Relaxed surfaces of ScNbNi2Sn2 (R3m)

Miller indices refer to the conventional cell with roughly a = 4.3 Å, c = 21.1 Å. A slab's termination, or an adsorbate's site, needn't be the most stable one. Unless it was free, the lattice is the bulk crystal's, which may come from another functional.

A (11-20) slab (4 Nb, 8 Ni, 4 Sc and 8 Sn atoms), relaxed in RPBE:
24
Lattice="7.4781 0 0 2.4927 7.0863 0 0 0 21.3763" pbc="T T F"
Sn 2.523 1.81 7.293
Sn 7.387 5.192 7.283
Ni 4.991 0.932 7.529
Sc 9.942 7.008 7.483
Ni 2.529 4.369 7.649
Nb 4.963 3.519 7.664
Sc 3.771 0.012 9.528
Ni 1.257 0.965 9.537
Nb 8.722 3.537 9.564
Ni 6.214 4.341 9.634
Sn 6.263 1.755 9.653
Sn 3.757 5.361 9.674
Sn 2.524 1.755 11.724
Ni 2.475 4.341 11.743
Sn 7.496 5.361 11.703
Sc 0.032 0.012 11.848
Ni 4.996 0.965 11.839
Nb 4.982 3.537 11.812
Nb 8.702 3.519 13.712
Ni 6.268 4.369 13.727
Ni 1.252 0.932 13.847
Sc 6.203 7.008 13.893
Sn 6.262 1.81 14.084
Sn 3.648 5.192 14.094

A (11-20) slab with CO added as an adsorbate (1 C, 4 Nb, 8 Ni, 1 O, 4 Sc and 8 Sn atoms), relaxed in RPBE with the first 12 atoms held:
26
Lattice="7.4781 0 0 2.4927 7.0863 0 0 0 21.3763" pbc="T T F"
Sn 2.523 1.81 6.043
Sn 7.387 5.192 6.033
Sc 9.942 7.008 6.233
Ni 4.991 0.932 6.279
Nb 4.963 3.519 6.414
Ni 2.529 4.369 6.399
Sc 3.771 0.012 8.278
Ni 1.257 0.965 8.287
Nb 8.722 3.537 8.314
Sn 6.263 1.755 8.403
Ni 6.214 4.341 8.384
Sn 3.757 5.361 8.424
Sn 7.498 5.369 10.418
Sn 2.547 1.744 10.516
Nb 4.945 3.521 10.532
Ni 2.473 4.354 10.498
Sc 0.056 0.02 10.571
Ni 5.022 0.951 10.588
Ni 6.272 4.377 12.463
Ni 1.271 0.936 12.628
Nb 8.695 3.618 12.579
Sn 6.32 1.822 12.726
Sn 3.725 5.289 12.767
Sc 6.304 6.996 12.778
C 7.808 5.072 13.745
O 7.458 6.062 14.411

A (11-20) slab with CO added as an adsorbate (1 C, 4 Nb, 8 Ni, 1 O, 4 Sc and 8 Sn atoms), relaxed in RPBE with the first 12 atoms held:
26
Lattice="7.4781 0 0 2.4927 7.0863 0 0 0 21.3763" pbc="T T F"
Sn 2.523 1.81 6.043
Sn 7.387 5.192 6.033
Sc 9.942 7.008 6.233
Ni 4.991 0.932 6.279
Nb 4.963 3.519 6.414
Ni 2.529 4.369 6.399
Sc 3.771 0.012 8.278
Ni 1.257 0.965 8.287
Nb 8.722 3.537 8.314
Sn 6.263 1.755 8.403
Ni 6.214 4.341 8.384
Sn 3.757 5.361 8.424
Sn 2.524 1.762 10.46
Nb 4.973 3.517 10.548
Ni 2.484 4.345 10.507
Sn 7.464 5.333 10.488
Sc 0.018 0.032 10.575
Ni 4.995 0.958 10.575
Nb 1.31 3.54 12.543
Ni 1.254 1.01 12.598
Ni 6.215 4.452 12.609
Sc 3.728 0.063 12.68
Sn 6.228 1.818 12.835
Sn 3.704 5.262 12.771
C 7.283 4.762 13.977
O 8.272 4.721 14.667

A (11-20) slab with CO added as an adsorbate (1 C, 4 Nb, 8 Ni, 1 O, 4 Sc and 8 Sn atoms), relaxed in RPBE with the first 12 atoms held:
26
Lattice="7.4781 0 0 2.4927 7.0863 0 0 0 21.3763" pbc="T T F"
Sn 2.523 1.81 6.043
Sn 7.387 5.192 6.033
Sc 9.942 7.008 6.233
Ni 4.991 0.932 6.279
Nb 4.963 3.519 6.414
Ni 2.529 4.369 6.399
Sc 3.771 0.012 8.278
Ni 1.257 0.965 8.287
Nb 8.722 3.537 8.314
Sn 6.263 1.755 8.403
Ni 6.214 4.341 8.384
Sn 3.757 5.361 8.424
Sn 7.499 5.359 10.45
Sn 2.508 1.737 10.492
Ni 2.477 4.337 10.49
Sc 0.019 0.013 10.585
Ni 4.988 0.968 10.574
Nb 4.984 3.534 10.552
Nb 8.718 3.528 12.467
Ni 6.276 4.341 12.476
Sc 6.276 7 12.663
Ni 1.361 0.973 12.814
Sn 6.275 1.779 12.811
Sn 3.657 5.206 12.815
C 1.994 1.313 14.42
O 2.33 1.501 15.526
